Relaxed point defects in Na8Sn4O11 (P1)

Each is one defect in a periodic cell, named by the atoms that it adds and removes. Nearby atoms may have rearranged, and its site needn't be the most stable one. Unless it was free, the lattice is the bulk crystal's, which may come from another functional.

Na in place of one O atom (Na33O43Sn16, charge +2, atomic moments summing to 0.6 μB), loosely relaxed in r2SCAN:
92
Lattice="-5.4642 2.8368 -9.2313 1.8671 -11.4081 -0.0091 -10.0817 -5.7025 -0.0085" pbc="T T T"
Na -15.529 -2.885 -9.233
Na -10.118 -2.901 -9.21
O -11.739 -12.767 -8.984
O -12.715 -7.043 -9.009
O -7.188 -7.037 -8.973
O -8.155 -1.251 -8.891
Sn -10.014 -11.668 -8.5
Sn -10.971 -5.973 -8.464
Sn -5.449 -5.983 -8.46
Sn -6.388 -0.233 -8.433
O -8.281 -10.483 -8.275
O -14.712 -4.813 -8.303
O -3.694 -4.818 -8.275
O -9.207 -4.825 -8.248
Na -11.953 -9.01 -7.804
Na -6.432 -9.047 -7.664
Na -12.845 -3.351 -7.671
Na -7.356 -3.41 -7.549
O -10.247 -7.555 -7.291
O -4.715 -7.536 -7.267
O -11.105 -1.805 -7.262
O -5.663 -1.825 -7.294
Na -12.742 -12.243 -7.005
Na -8.201 -6.495 -6.977
Na -13.685 -6.45 -6.99
Na -9.083 -0.728 -6.923
O -10.813 -11 -6.728
O -5.241 -10.966 -6.585
O -11.688 -5.318 -6.598
O -6.218 -5.31 -6.613
Na -9.141 -9.391 -6.359
Na -4.589 -3.657 -6.352
Na -3.55 -9.362 -6.301
Na -10.035 -3.707 -6.344
O -11.662 -13.77 -5.6
O -7.207 -8.094 -5.588
O -12.712 -8.007 -5.594
O -8.054 -2.347 -5.551
Sn -9.97 -12.573 -5.428
Sn -10.918 -6.889 -5.363
Sn -5.5 -6.892 -5.385
Sn -6.28 -1.118 -5.341
Na -11.935 -9.997 -5.159
Na -6.133 -9.871 -4.639
Na -12.648 -4.204 -4.623
Na -7.126 -4.25 -4.605
O -8.885 -14.301 -4.344
O -10.018 -8.683 -4.322
O -4.385 -8.41 -4.341
O -5.342 -2.892 -4.311
Sn -8.316 -7.421 -3.873
Sn -7.193 -13.316 -3.794
Sn -2.7 -7.287 -3.8
Sn -3.687 -1.72 -3.834
O -5.703 -11.89 -3.668
O -6.548 -6.217 -3.675
O -1.986 -0.476 -3.659
Na -8.699 -10.654 -3.084
Na -3.683 -10.451 -2.977
Na -10.131 -4.831 -2.971
Na -4.628 -4.796 -2.93
Na -1.013 -4.263 -2.892
O -7.478 -8.921 -2.681
O -1.984 -8.909 -2.659
O -8.356 -3.384 -2.598
O -2.907 -3.233 -2.622
Na -10.011 -13.682 -2.319
Na -5.488 -7.846 -2.303
Na -6.38 -2.185 -2.309
Na -0.943 -1.901 -2.229
O -8.026 -12.536 -2.015
O -2.545 -12.437 -1.974
O -8.988 -6.753 -1.962
O -3.528 -6.754 -1.824
Na -0.839 -10.922 -1.573
Na -7.248 -5.269 -1.586
Na -6.248 -10.999 -1.538
Na -1.886 -5.479 -1.054
O 0.063 -3.805 -0.982
O -4.481 -9.516 -0.943
O 1.055 -9.519 -0.936
O -5.379 -3.783 -0.938
Sn -7.278 -14.078 -0.758
Sn -2.747 -8.356 -0.76
Sn -8.234 -8.332 -0.8
Sn -3.661 -2.588 -0.75
O -5.56 -12.989 -0.337
O -6.503 -7.283 -0.268
O -0.967 -7.299 -0.269
O -1.922 -1.535 -0.248
Na -9.138 -11.421 -0.029
Na -3.636 -11.425 -0.029

Sn in place of one Na atom (Na31O44Sn17, charge +1), loosely relaxed in r2SCAN:
92
Lattice="-5.4642 2.8368 -9.2313 1.8671 -11.4081 -0.0091 -10.0817 -5.7025 -0.0085" pbc="T T T"
Na -4.549 -2.861 -9.218
O -11.752 -12.682 -8.983
O -7.165 -7.014 -8.975
O -8.114 -1.311 -8.963
O -12.671 -7.04 -8.949
Sn -9.997 -11.656 -8.456
Sn -10.931 -5.964 -8.445
Sn -5.455 -5.942 -8.428
Sn -6.37 -0.25 -8.444
O -8.255 -10.497 -8.268
O -14.694 -4.793 -8.259
O -9.181 -4.79 -8.257
O -3.694 -4.776 -8.25
Na -6.407 -9.042 -7.66
Na -12.844 -3.353 -7.655
Na -7.352 -3.323 -7.652
Na -11.91 -9.024 -7.648
O -10.19 -7.544 -7.299
O -4.689 -7.515 -7.295
O -11.134 -1.819 -7.252
O -5.638 -1.826 -7.275
Na -12.731 -12.158 -6.961
Na -13.665 -6.466 -6.954
Na -8.156 -6.47 -6.953
Na -9.077 -0.753 -6.966
O -10.733 -10.996 -6.59
O -5.254 -10.992 -6.607
O -11.689 -5.295 -6.6
O -6.187 -5.295 -6.584
Na -9.086 -9.364 -6.321
Na -3.6 -9.379 -6.326
Na -10.035 -3.672 -6.323
Na -4.531 -3.673 -6.307
O -11.701 -13.731 -5.57
O -12.648 -8.066 -5.575
O -7.121 -8.046 -5.561
O -8.084 -2.302 -5.533
Sn -9.976 -12.541 -5.36
Sn -10.885 -6.874 -5.363
Sn -5.358 -6.856 -5.33
Sn -6.281 -1.131 -5.334
Na -10.898 -15.64 -4.648
Na -11.745 -9.916 -4.588
Na -6.204 -9.918 -4.614
Na -7.157 -4.222 -4.644
O -9.908 -8.594 -4.291
O -4.406 -8.59 -4.319
O -5.363 -2.916 -4.303
O -8.954 -14.38 -4.229
Sn -7.328 -12.994 -3.878
Sn -8.206 -7.476 -3.818
Sn -2.746 -7.407 -3.839
Sn -3.696 -1.766 -3.846
O -2.064 -0.494 -3.666
O -5.593 -11.873 -3.618
O -6.547 -6.195 -3.631
O -1.006 -6.185 -3.641
Na -3.712 -10.489 -2.962
Na -4.652 -4.792 -2.954
Sn -10.104 -4.649 -3.01
Na -9.233 -10.472 -2.94
O -1.978 -8.949 -2.65
O -7.458 -9.017 -2.637
O -2.912 -3.278 -2.64
O -8.46 -3.213 -2.647
Na -5.466 -7.879 -2.301
Na 0 -7.793 -2.282
Na -6.416 -2.166 -2.312
Na -0.9 -2.143 -2.294
O -2.553 -12.477 -1.967
O -8.043 -12.417 -1.95
O -8.908 -6.811 -1.915
O -3.465 -6.739 -1.95
Na -0.865 -10.955 -1.581
Na -6.303 -10.907 -1.567
Na -1.758 -5.211 -1.566
Na -7.197 -5.287 -1.505
O -9.005 -15.132 -0.974
O -4.444 -9.479 -0.934
O -5.394 -3.784 -0.921
O 0.115 -3.782 -0.924
Sn -2.71 -8.312 -0.768
Sn -3.64 -2.616 -0.768
Sn -7.27 -13.938 -0.73
Sn -8.198 -8.359 -0.744
O -5.524 -12.941 -0.268
O -6.462 -7.278 -0.26
O -0.972 -7.256 -0.257
O -1.905 -1.553 -0.271
Na -3.634 -11.423 -0.031
Na -4.549 -5.717 -0.015
Na -0.002 -0.012 -0.001

Sn in place of one Na atom (Na31O44Sn17, charge +3), loosely relaxed in r2SCAN:
92
Lattice="-5.4642 2.8368 -9.2313 1.8671 -11.4081 -0.0091 -10.0817 -5.7025 -0.0085" pbc="T T T"
Na -4.557 -2.908 -9.221
Na -5.467 2.801 -9.21
O -11.741 -12.707 -8.97
O -7.162 -7.028 -8.97
O -8.117 -1.298 -8.972
O -12.657 -7.032 -8.905
Sn -10.003 -11.629 -8.457
Sn -5.507 -5.955 -8.377
Sn -10.924 -5.936 -8.443
O -3.74 -4.895 -8.368
Sn -6.388 -0.252 -8.434
O -8.263 -10.466 -8.251
O -9.179 -4.785 -8.253
O -4.625 0.903 -8.223
Na -11.926 -9.042 -7.684
Na -6.411 -9.042 -7.656
Na -7.367 -3.325 -7.675
Na -12.866 -3.298 -7.648
O -4.704 -7.517 -7.306
O -5.653 -1.831 -7.252
O -10.198 -7.467 -7.184
O -11.16 -1.781 -7.247
Na -12.734 -12.149 -6.971
Na -9.104 -0.733 -6.985
Na -8.153 -6.456 -6.948
Na -3.643 -0.742 -6.941
O -5.237 -11.013 -6.564
O -10.749 -10.928 -6.582
O -6.212 -5.281 -6.565
O -11.662 -5.284 -6.538
Na -3.598 -9.373 -6.31
Na -9.078 -9.311 -6.314
Na -4.548 -3.676 -6.286
Na -10.051 -3.608 -6.35
O -2.667 -2.379 -5.564
O -8.152 -2.333 -5.575
O -11.696 -13.692 -5.545
O -7.142 -7.976 -5.495
Sn -9.998 -12.465 -5.372
Sn -11.115 -6.912 -5.41
Sn -5.316 -6.817 -5.301
Sn -6.376 -1.203 -5.35
Na -10.908 -15.597 -4.601
Na -6.188 -9.912 -4.625
Na -7.163 -4.227 -4.641
Na -11.805 -9.882 -4.541
O -9.891 -8.217 -4.385
O -4.401 -8.565 -4.305
O -5.443 -2.856 -4.317
O -8.91 -14.488 -4.19
Sn -7.348 -13.067 -3.892
Sn -2.727 -7.41 -3.812
Sn -3.802 -1.634 -3.825
O -5.62 -11.904 -3.664
Sn -8.094 -7.461 -3.712
O -11.932 -6.122 -3.659
O -6.512 -6.169 -3.576
O -1.022 -6.145 -3.62
Sn -9.965 -4.738 -3.194
Na -3.728 -10.476 -2.95
Na -4.656 -4.732 -2.95
Na -9.205 -10.568 -2.847
O -8.409 -3.299 -2.698
O -2.946 -3.17 -2.677
O -7.486 -9.037 -2.588
O -1.978 -8.962 -2.639
Na -4.56 -13.566 -2.306
Na -5.441 -7.882 -2.265
Na 0.022 -7.874 -2.303
Na -0.903 -2.132 -2.277
O -8.034 -12.491 -1.984
O -2.567 -12.414 -1.913
O -8.924 -6.767 -1.913
O -3.459 -6.74 -1.941
Na -6.313 -10.949 -1.55
Na -0.826 -10.946 -1.564
Na -1.768 -5.205 -1.561
Na -7.159 -5.275 -1.468
O -8.846 -15.399 -1.331
O -4.451 -9.488 -0.904
O -5.389 -3.757 -0.918
O 0.123 -3.785 -0.909
Sn -7.257 -14.046 -0.802
Sn -2.713 -8.319 -0.771
Sn -3.649 -2.586 -0.763
Sn -8.214 -8.353 -0.691
O -5.565 -12.959 -0.285
O -0.946 -7.3 -0.274
O -1.9 -1.55 -0.252
O -6.481 -7.271 -0.233
Na -3.629 -11.426 -0.046
Na -4.535 -5.691 -0.021

Sn in place of one Na atom (Na31O44Sn17, charge -1), loosely relaxed in r2SCAN:
92
Lattice="-5.4642 2.8368 -9.2313 1.8671 -11.4081 -0.0091 -10.0817 -5.7025 -0.0085" pbc="T T T"
O -11.742 -12.695 -8.972
O -12.698 -7.041 -8.993
O -7.165 -7.006 -8.96
O -8.129 -1.32 -8.952
Sn -10.948 -5.95 -8.48
Sn -10.003 -11.65 -8.446
Sn -5.435 -5.944 -8.41
Sn -6.38 -0.257 -8.445
O -9.177 -4.79 -8.256
O -8.266 -10.49 -8.244
O -3.673 -4.762 -8.222
O -4.641 0.886 -8.21
Na -11.928 -9.026 -7.653
Na -12.86 -3.346 -7.693
Na -6.401 -9.045 -7.65
Na -7.358 -3.33 -7.638
O -10.228 -7.538 -7.364
O -4.646 -7.528 -7.271
O -11.119 -1.819 -7.271
O -5.656 -1.847 -7.298
Na -13.704 -6.49 -6.973
Na -12.706 -12.147 -6.947
Na -8.177 -6.464 -6.93
Na -9.086 -0.758 -6.95
O -11.839 -5.224 -6.761
O -10.711 -10.993 -6.576
O -5.291 -10.985 -6.625
O -6.135 -5.327 -6.55
Na -10.08 -3.721 -6.355
Na -3.571 -9.417 -6.306
Na -9.098 -9.302 -6.29
Na -4.535 -3.67 -6.296
O -11.654 -13.732 -5.585
O -7.094 -8.064 -5.603
O -2.641 -2.386 -5.57
O -8.044 -2.31 -5.524
Sn -9.931 -12.563 -5.353
Sn -10.996 -6.791 -5.387
Sn -5.352 -6.949 -5.333
Sn -6.278 -1.097 -5.334
Na -10.866 -15.619 -4.632
Na -11.691 -9.894 -4.592
Na -6.268 -9.909 -4.585
Na -7.105 -4.281 -4.604
O -8.927 -14.353 -4.316
O -4.406 -8.622 -4.338
O -9.902 -8.537 -4.281
O -5.358 -2.967 -4.257
Sn -7.332 -12.989 -3.888
Sn -2.747 -7.321 -3.876
Sn -8.204 -7.286 -3.825
Sn -3.742 -1.833 -3.797
O -10.982 -11.884 -3.636
O -5.607 -11.857 -3.592
O -6.207 -6.205 -3.612
O -2.3 -0.483 -3.619
Sn -9.966 -4.874 -3.238
Na -3.688 -10.473 -2.984
Na -9.206 -10.397 -2.978
Na -4.572 -4.822 -2.919
O -1.99 -8.898 -2.668
O -8.469 -3.208 -2.66
O -7.477 -8.914 -2.648
O -2.9 -3.303 -2.591
Na -5.435 -7.889 -2.308
Na 0.036 -7.866 -2.298
Na -6.445 -2.179 -2.306
Na -0.906 -2.122 -2.302
O -2.613 -12.506 -1.914
O -8.048 -12.434 -1.94
O -3.434 -6.719 -1.905
O -8.983 -6.766 -1.739
Na -6.32 -10.908 -1.576
Na -0.842 -10.932 -1.586
Na -1.717 -5.217 -1.559
Na -7.183 -5.305 -1.524
O -4.437 -9.476 -0.959
O 1.051 -9.428 -0.875
O -5.403 -3.79 -0.91
O 0.092 -3.794 -0.926
Sn -2.701 -8.302 -0.769
Sn -7.299 -13.984 -0.74
Sn -8.225 -8.339 -0.747
Sn -3.659 -2.617 -0.738
O -5.55 -12.958 -0.267
O -6.455 -7.269 -0.312
O -1.928 -1.559 -0.26
O -0.96 -7.255 -0.239
Na -3.657 -11.42 -0.023
Na -4.553 -5.724 -0.02
Na 0.918 -5.715 -0.014
Na -0.019 -0.013 -0.002

Sn in place of one Na atom (Na31O44Sn17, charge -3), loosely relaxed in r2SCAN:
92
Lattice="-5.4642 2.8368 -9.2313 1.8671 -11.4081 -0.0091 -10.0817 -5.7025 -0.0085" pbc="T T T"
Na -4.561 -2.876 -9.213
O -11.787 -12.689 -9.026
O -12.686 -7.052 -8.978
O -7.186 -7.013 -8.948
O -8.136 -1.31 -8.94
Sn -10.028 -11.646 -8.502
Sn -10.946 -5.944 -8.46
Sn -5.45 -5.954 -8.412
Sn -6.373 -0.267 -8.432
O -8.267 -10.488 -8.246
O -9.179 -4.781 -8.236
O -3.708 -4.781 -8.19
O -4.638 0.879 -8.207
Na -11.936 -9.023 -7.672
Na -12.888 -3.34 -7.715
Na -6.397 -9.059 -7.621
Na -7.338 -3.342 -7.61
O -10.214 -7.546 -7.386
O -11.165 -1.845 -7.447
O -4.668 -7.549 -7.315
O -5.606 -1.859 -7.327
Na -12.76 -12.166 -6.983
Na -13.685 -6.478 -6.964
Na -8.175 -6.48 -6.896
Na -9.118 -0.772 -6.911
O -11.841 -5.193 -6.763
O -10.887 -10.904 -6.75
O -5.261 -11.011 -6.605
O -6.173 -5.319 -6.57
Na -3.601 -9.399 -6.305
Na -9.139 -9.339 -6.292
Na -4.524 -3.692 -6.282
Na -10.101 -3.628 -6.346
O -12.706 -8.066 -5.579
O -7.023 -8.087 -5.592
O -1.701 -8.033 -5.576
O -7.93 -2.361 -5.583
Sn -10.056 -12.441 -5.421
Sn -10.958 -6.785 -5.365
Sn -5.319 -6.901 -5.306
Sn -6.235 -1.15 -5.324
Na -10.857 -15.599 -4.667
Na -11.743 -9.871 -4.59
Na -7.113 -4.283 -4.598
Na -6.221 -9.945 -4.534
O -4.387 -8.652 -4.278
O -9.913 -8.598 -4.275
O -5.328 -2.989 -4.254
O -8.888 -14.502 -4.241
Sn -7.269 -12.829 -3.899
Sn -2.78 -7.372 -3.831
Sn -8.222 -7.285 -3.827
Sn -3.742 -1.759 -3.82
O -6.215 -6.19 -3.561
O -2.25 -0.447 -3.584
O -5.29 -11.864 -3.547
O -1.165 -6.12 -3.533
Sn -9.988 -4.712 -3.203
Na -9.221 -10.451 -2.994
Na -3.621 -10.478 -2.943
Na -4.573 -4.794 -2.927
O -7.474 -8.953 -2.644
O -1.971 -8.912 -2.621
O -2.905 -3.256 -2.598
O -8.459 -3.158 -2.632
Na -10.039 -13.499 -2.349
Na -5.461 -7.901 -2.3
Na -10.977 -7.806 -2.325
Na -6.412 -2.189 -2.306
O -2.584 -12.472 -1.888
O -3.496 -6.744 -1.885
O -8.093 -12.378 -1.774
O -8.96 -6.814 -1.728
Na -6.283 -10.929 -1.587
Na -0.828 -10.918 -1.568
Na -7.208 -5.306 -1.551
Na -1.772 -5.205 -1.541
O -5.393 -3.768 -0.962
O -4.439 -9.472 -0.943
O 1.02 -9.422 -0.907
O 0.077 -3.805 -0.923
Sn -8.219 -8.376 -0.752
Sn -7.322 -13.944 -0.739
Sn -2.712 -8.3 -0.745
Sn -3.654 -2.602 -0.74
O -5.54 -12.94 -0.313
O -6.457 -7.288 -0.311
O -0.981 -7.253 -0.232
O -1.914 -1.56 -0.244
Na -3.661 -11.421 -0.02
Na -10.088 -5.72 -0.044
Na -4.592 -5.722 -0.027

Sn in place of one Na atom (Na31O44Sn17, charge +2, atomic moments summing to 0.7 μB), loosely relaxed in r2SCAN:
92
Lattice="-5.4642 2.8368 -9.2313 1.8671 -11.4081 -0.0091 -10.0817 -5.7025 -0.0085" pbc="T T T"
Na -4.559 -2.878 -9.219
Na -5.46 2.81 -9.213
O -11.747 -12.685 -8.975
O -7.169 -7.022 -8.976
O -8.117 -1.301 -8.967
O -12.663 -7.038 -8.924
Sn -9.999 -11.639 -8.456
Sn -5.463 -5.964 -8.44
Sn -10.928 -5.949 -8.443
Sn -6.38 -0.252 -8.436
O -8.257 -10.48 -8.261
O -9.181 -4.787 -8.256
O -3.714 -4.818 -8.295
O -4.617 0.902 -8.233
Na -11.923 -9.031 -7.659
Na -6.409 -9.043 -7.658
Na -7.356 -3.333 -7.661
Na -12.852 -3.327 -7.649
O -4.689 -7.522 -7.306
O -5.649 -1.831 -7.264
O -10.201 -7.508 -7.24
O -11.148 -1.799 -7.247
Na -12.73 -12.146 -6.963
Na -8.152 -6.462 -6.954
Na -9.09 -0.743 -6.973
Na -13.695 -6.459 -6.948
O -10.734 -10.953 -6.585
O -5.25 -11.004 -6.586
O -11.685 -5.289 -6.569
O -6.19 -5.302 -6.595
Na -3.599 -9.38 -6.318
Na -9.075 -9.326 -6.323
Na -4.539 -3.685 -6.304
Na -10.044 -3.646 -6.334
O -11.695 -13.704 -5.558
O -12.698 -8.065 -5.572
O -7.134 -8.018 -5.529
O -8.12 -2.317 -5.546
Sn -9.989 -12.493 -5.366
Sn -11.004 -6.886 -5.383
Sn -5.338 -6.836 -5.332
Sn -6.318 -1.164 -5.336
Na -7.161 -4.227 -4.651
Na -10.91 -15.608 -4.621
Na -11.772 -9.883 -4.561
Na -6.193 -9.921 -4.621
O -4.407 -8.575 -4.319
O -9.912 -8.404 -4.331
O -5.402 -2.9 -4.308
O -8.931 -14.44 -4.187
Sn -7.341 -13.03 -3.879
Sn -8.144 -7.476 -3.765
Sn -2.743 -7.399 -3.83
Sn -3.75 -1.712 -3.833
O -2.008 -0.473 -3.668
O -5.613 -11.892 -3.636
O -6.539 -6.182 -3.614
O -1.018 -6.153 -3.633
Sn -10.049 -4.68 -3.071
Na -3.724 -10.479 -2.957
Na -4.658 -4.767 -2.952
Na -9.232 -10.492 -2.905
O -1.983 -8.947 -2.651
O -8.451 -3.258 -2.655
O -2.928 -3.233 -2.656
O -7.468 -9.029 -2.615
Na -5.452 -7.876 -2.289
Na 0.004 -7.809 -2.295
Na -6.424 -2.165 -2.303
Na -0.905 -2.128 -2.281
O -8.038 -12.442 -1.966
O -2.565 -12.445 -1.946
O -8.902 -6.805 -1.908
O -3.464 -6.736 -1.946
Na -6.309 -10.917 -1.558
Na -0.862 -10.947 -1.572
Na -1.766 -5.206 -1.561
Na -7.181 -5.278 -1.485
O -8.964 -15.218 -1.082
O -4.449 -9.478 -0.92
O -5.394 -3.769 -0.918
O 0.118 -3.779 -0.918
Sn -7.263 -13.97 -0.751
Sn -2.71 -8.313 -0.77
Sn -3.646 -2.6 -0.769
Sn -8.202 -8.361 -0.71
O -5.539 -12.939 -0.273
O -0.96 -7.275 -0.269
O -1.904 -1.551 -0.261
O -6.468 -7.274 -0.246
Na -3.633 -11.42 -0.035
Na -4.54 -5.699 -0.016

Sn in place of one O atom (Na32O43Sn17, charge +2), loosely relaxed in r2SCAN:
92
Lattice="-5.4642 2.8368 -9.2313 1.8671 -11.4081 -0.0091 -10.0817 -5.7025 -0.0085" pbc="T T T"
Na -3.675 -8.598 -9.237
Na -8.958 -8.527 -9.237
O -11.758 -12.806 -8.989
O -7.205 -6.993 -9.004
O -12.671 -6.942 -9.01
Na -4.811 -2.954 -9.029
O -8.121 -1.291 -8.943
Sn -10.026 -11.671 -8.526
Sn -5.476 -5.978 -8.467
Sn -10.953 -5.921 -8.469
Sn -6.397 -0.219 -8.397
O -8.278 -10.503 -8.295
O -9.206 -4.777 -8.257
O -3.73 -4.841 -8.254
O -4.645 0.989 -8.194
Na -11.959 -9.081 -7.709
Na -12.899 -3.338 -7.68
Na -6.441 -9.12 -7.641
Na -7.433 -3.295 -7.646
O -10.243 -7.527 -7.311
O -11.144 -1.843 -7.319
O -4.771 -7.548 -7.236
O -5.67 -1.816 -7.231
Na -8.224 -6.452 -7.002
Na -2.723 -6.519 -7.005
Na -13.689 -6.44 -6.987
Na -9.122 -0.723 -6.938
O -10.874 -11.015 -6.767
O -5.268 -10.99 -6.552
O -11.662 -5.304 -6.575
O -6.195 -5.344 -6.563
Na -9.176 -9.388 -6.463
Na -3.624 -9.394 -6.282
Na -10.034 -3.662 -6.326
Na -4.583 -3.679 -6.301
O -1.747 -8.185 -5.655
Sn -10.167 -12.714 -5.563
O -7.318 -8.12 -5.612
O -12.725 -8.029 -5.613
O -8.11 -2.299 -5.54
Sn -5.623 -6.998 -5.414
Sn -10.971 -6.913 -5.395
Sn -6.317 -1.154 -5.308
Na -1.993 -4.239 -4.709
Na -12.689 -4.226 -4.606
Na -7.202 -4.209 -4.606
Na -6.365 -9.96 -4.525
O -8.979 -14.209 -4.372
O -9.999 -8.79 -4.405
O -4.562 -8.456 -4.356
O -5.383 -2.898 -4.319
Sn -8.379 -7.384 -3.872
Sn -2.876 -7.282 -3.893
Sn -7.27 -13.158 -3.788
Sn -3.729 -1.671 -3.845
Sn -9.549 -10.807 -3.718
O -6.545 -6.203 -3.734
O -1.939 -0.515 -3.661
O -5.564 -11.912 -3.587
Na -3.656 -10.407 -3.045
Na -10.187 -4.807 -2.977
Na -4.678 -4.774 -2.949
O -2.028 -8.808 -2.732
O -8.415 -3.352 -2.664
O -2.955 -3.239 -2.673
O -7.539 -8.773 -2.618
Na 0.037 -7.936 -2.297
Na -5.518 -7.807 -2.293
Na -6.4 -2.231 -2.328
Na -0.926 -2.233 -2.307
O -9.075 -6.658 -1.961
O -8.02 -12.644 -1.892
O -2.56 -12.425 -1.947
O -3.514 -6.682 -1.893
Na -0.789 -10.994 -1.551
Na -8.067 -10.597 -1.572
Na -7.269 -5.217 -1.631
Na -1.773 -5.159 -1.526
Na -5.809 -11.161 -1.446
O -4.444 -9.454 -0.953
O -5.395 -3.789 -0.958
O 1.003 -9.543 -0.924
Sn -7.292 -14.147 -0.758
Sn -2.735 -8.26 -0.795
O 0.164 -3.716 -0.802
Sn -3.656 -2.614 -0.781
Sn -8.259 -8.117 -0.719
O -5.569 -13.027 -0.323
O -0.995 -7.251 -0.256
O -1.925 -1.552 -0.262
O -6.479 -7.182 -0.25
Na -4.595 -5.699 -0.014

Sn in place of one O atom (Na32O43Sn17, charge +4), loosely relaxed in r2SCAN:
92
Lattice="-5.4642 2.8368 -9.2313 1.8671 -11.4081 -0.0091 -10.0817 -5.7025 -0.0085" pbc="T T T"
Na -4.577 -2.837 -9.184
O -7.164 -7.01 -9.05
O -11.741 -12.61 -8.953
O -12.7 -6.978 -8.946
O -8.155 -1.298 -8.935
Sn -10.11 -11.416 -8.591
Sn -10.951 -5.936 -8.489
Sn -5.469 -5.936 -8.46
Sn -6.395 -0.247 -8.427
O -3.731 -4.773 -8.281
O -4.683 0.947 -8.26
O -8.321 -10.481 -8.236
O -9.17 -4.836 -8.232
Na -13.288 -3.177 -8.028
Na -7.357 -3.208 -7.756
Na -12.019 -8.937 -7.678
Na -6.429 -9.12 -7.645
O -10.292 -7.468 -7.262
O -5.617 -1.793 -7.267
O -4.718 -7.507 -7.247
Na -8.176 -6.713 -7.138
Na -12.745 -12.125 -6.929
Na -13.666 -6.368 -6.932
Na -9.057 -0.742 -6.92
O -10.792 -10.922 -6.699
O -5.293 -10.994 -6.596
O -11.657 -5.134 -6.559
O -6.252 -5.366 -6.53
Sn -11.026 -3.162 -6.479
Na -9.172 -9.288 -6.354
Na -3.673 -9.427 -6.282
Na -4.572 -3.64 -6.31
O -11.016 -13.766 -5.865
Na -8.719 -4.59 -5.935
O -7.295 -8.139 -5.599
O -12.665 -7.95 -5.542
O -7.956 -2.402 -5.542
Sn -5.59 -7.02 -5.409
Sn -10.881 -6.886 -5.272
Sn -6.24 -1.088 -5.335
Sn -9.929 -12.071 -5.211
Na -6.342 -9.975 -4.591
Na -1.817 -4.116 -4.467
O -10.49 -3.279 -4.489
Na -0.864 -9.884 -4.368
O -4.572 -8.499 -4.373
Na -6.916 -4.178 -4.373
O -9.981 -8.632 -4.293
O -5.274 -2.841 -4.275
Sn -7.173 -13.332 -3.85
Sn -8.31 -7.465 -3.815
Sn -2.904 -7.184 -3.793
Sn -3.658 -1.685 -3.784
O -5.678 -11.923 -3.678
O -6.518 -6.252 -3.699
O -0.975 -6.064 -3.57
O -1.961 -0.468 -3.584
Na -3.788 -10.391 -3.005
Na -10.119 -4.89 -2.883
Na -4.642 -4.742 -2.89
Na -9.223 -10.452 -2.834
O -2.081 -8.801 -2.751
O -7.52 -8.965 -2.625
O -8.334 -3.352 -2.565
O -2.931 -3.249 -2.597
Na -4.527 -13.485 -2.327
Na -5.53 -7.853 -2.291
Na -0.038 -7.831 -2.312
Na -0.92 -2.171 -2.253
O -8.086 -12.552 -2.145
O -2.552 -12.44 -1.925
O -8.983 -6.742 -1.938
O -3.531 -6.668 -1.89
Na -6.393 -10.921 -1.61
Na -7.266 -5.226 -1.564
Na -0.822 -10.974 -1.55
Na -1.748 -5.176 -1.534
O -4.47 -9.44 -0.963
O 1.017 -9.475 -0.949
O -5.439 -3.757 -0.857
O 0.09 -3.77 -0.902
Sn -7.366 -14.002 -0.8
Sn -2.728 -8.285 -0.789
Sn -8.255 -8.316 -0.748
Sn -3.653 -2.604 -0.742
O -5.658 -12.825 -0.365
O -0.991 -7.243 -0.266
O -6.513 -7.224 -0.232
O -1.943 -1.552 -0.243
Na 1.675 -11.457 -0.062
Na -3.634 -11.367 -0.121
Na -4.511 -5.732 -0.091
